Relaxed point defects in WNb4Si3 (I4/mcm)

Each is one defect in a periodic cell, named by the atoms that it adds and removes. Nearby atoms may have rearranged, and its site needn't be the most stable one. Unless it was free, the lattice is the bulk crystal's, which may come from another functional.

Cu in place of one Nb atom (CuNb23Si18W6), relaxed in r2SCAN:
48
Lattice="0 9.9481 0 -9.9481 0 0 4.974 -4.974 7.5801" pbc="T T T"
Nb -2.184 0.767 0
Si -6.599 1.598 0
Cu -9.286 2.183 0
Nb -4.171 2.78 0
Si -1.556 3.342 0
Nb -7.197 4.174 0
Nb -2.774 5.727 0
Si -8.345 6.577 0
Nb -5.762 7.161 0
Nb -0.757 7.774 0
Si -3.364 8.332 0
Nb -7.739 9.131 0
Si -4.986 4.965 1.25
W -4.965 0 1.261
Si 0.014 0.034 1.262
W 0.008 4.967 1.267
Si -6.591 -1.603 2.529
Nb -2.192 -0.785 2.526
Nb -7.757 0.798 2.493
Si -3.349 1.608 2.533
Nb -0.753 2.21 2.532
Nb -5.752 2.774 2.496
Nb -2.77 4.201 2.538
Nb -7.169 5.74 2.519
Si -1.612 6.578 2.516
Nb -4.201 7.172 2.514
Nb 0.753 7.759 2.53
Si 1.61 3.376 2.616
W -4.98 0.019 3.775
Si 0.001 -0.001 3.793
Si -4.973 4.973 3.787
W -0.006 4.993 3.805
Nb -5.728 -2.764 5.048
Si -3.364 -1.598 4.964
Nb 2.204 -0.773 5.042
Si 1.625 6.582 5.048
Nb -0.778 -2.2 5.084
Nb -2.195 0.766 5.062
Si -6.586 1.604 5.064
Nb 0.773 2.198 5.066
Nb -4.221 2.785 5.05
Si -1.617 3.371 5.051
Nb 2.782 4.189 5.054
Nb -2.783 5.772 5.087
W -4.966 -0.007 6.313
Si -0.012 -0.009 6.331
Si -4.96 5.008 6.318
W 0.009 4.974 6.319

Cu in place of one W atom (CuNb24Si18W5), relaxed in r2SCAN:
48
Lattice="0 9.9481 0 -9.9481 0 0 4.974 -4.974 7.5801" pbc="T T T"
Si -1.563 3.409 0.01
Si -8.375 6.544 0.009
W -4.968 0.003 1.265
Si 0.005 0.003 1.265
Si -4.969 4.977 1.265
Cu 0.004 4.977 1.265
Si -6.564 -1.592 2.533
Nb -2.192 -0.78 2.536
Nb -7.745 0.786 2.536
Si -3.374 1.598 2.533
Nb -0.789 2.175 2.532
Nb -5.751 2.78 2.536
Si 1.573 3.409 2.521
Nb -2.797 4.183 2.532
Nb -7.14 5.771 2.532
Si -1.563 6.545 2.521
Nb -4.186 7.175 2.536
Nb 0.799 7.78 2.533
W -4.969 0.003 3.819
Si 0.005 0.003 3.794
Si -4.969 4.977 3.794
W 0.005 4.977 3.787
Nb -0.772 -2.182 5.049
Nb 0.782 2.188 5.049
Si -1.6 3.372 5.042
Nb 2.794 4.2 5.049
Nb -2.784 5.754 5.049
Si 1.61 6.582 5.042
Nb -5.746 -2.786 5.061
Si -3.364 -1.602 5.069
Nb 2.19 -0.774 5.061
Nb -2.18 0.78 5.062
Si -6.574 1.608 5.069
Nb -4.192 2.792 5.062
W -4.969 0.003 6.324
Si 0.005 0.003 6.316
Si -4.969 4.977 6.316
W 0.005 4.977 6.291
Nb 2.782 -4.189 7.575
Si -1.59 -3.376 7.578
Nb -4.175 -2.8 7.578
Nb 0.788 -2.195 7.575
Nb -2.166 -0.791 7.578
Nb 2.177 0.797 7.578
Nb -0.777 2.2 7.575
Nb 4.185 2.806 7.578
Si 1.6 3.382 7.578
Nb -2.771 4.194 7.575

Cu in place of one Si atom (CuNb24Si17W6), relaxed in r2SCAN:
48
Lattice="0 9.9481 0 -9.9481 0 0 4.974 -4.974 7.5801" pbc="T T T"
Nb -2.216 0.782 0.001
Si -6.581 1.608 0.01
Nb -9.163 2.225 0
Si -1.601 3.364 0.009
Si -8.337 6.59 0.011
Nb -0.774 7.729 0.002
Si -3.356 8.345 0.01
Nb -7.721 9.171 0.001
W -4.968 0.002 1.266
Cu 0.005 0.003 1.265
Si -4.969 4.977 1.265
W 0.004 4.978 1.265
Si -6.581 -1.603 2.521
Nb -2.217 -0.776 2.529
Nb -7.722 0.782 2.53
Si -3.356 1.61 2.52
Nb -0.774 2.225 2.529
Nb -5.736 2.784 2.536
Si 1.611 3.364 2.52
Nb -2.776 4.21 2.536
Nb -7.162 5.744 2.535
Si -1.601 6.59 2.521
Nb -4.202 7.171 2.535
Nb 0.785 7.729 2.53
Si 0.005 0.003 3.731
W -4.969 0.003 3.791
Si -4.969 4.977 3.81
W 0.005 4.977 3.791
Nb -5.744 -2.782 5.058
Nb -0.77 -2.186 5.053
Si -3.364 -1.602 5.055
Nb 2.194 -0.773 5.052
Nb -2.184 0.777 5.052
Si -6.574 1.607 5.056
Nb 0.78 2.191 5.052
Nb -4.194 2.788 5.059
Si -1.6 3.372 5.055
Nb 2.79 4.202 5.058
Nb -2.78 5.752 5.058
Si 1.61 6.581 5.055
W -4.969 0.003 6.32
Si 0.005 0.002 6.301
W 0.005 4.977 6.32
Si -4.968 4.977 6.38
Nb 0.772 -2.191 7.575
Nb -2.188 -0.764 7.575
Nb 2.199 0.77 7.575
Nb -0.762 2.196 7.574
